Relaxed crystal structures

LaScAl2 (P4/mmm), relaxed in r2SCAN:
{"group": "P4/mmm", "cell": {"a": 3.586, "c": 7.237}, "sites": [["La", "1a", 0, 0, 0], ["Sc", "1b", 0, 0, 0.5], ["Al", "2h", 0.5, 0.5, 0.2952]]}
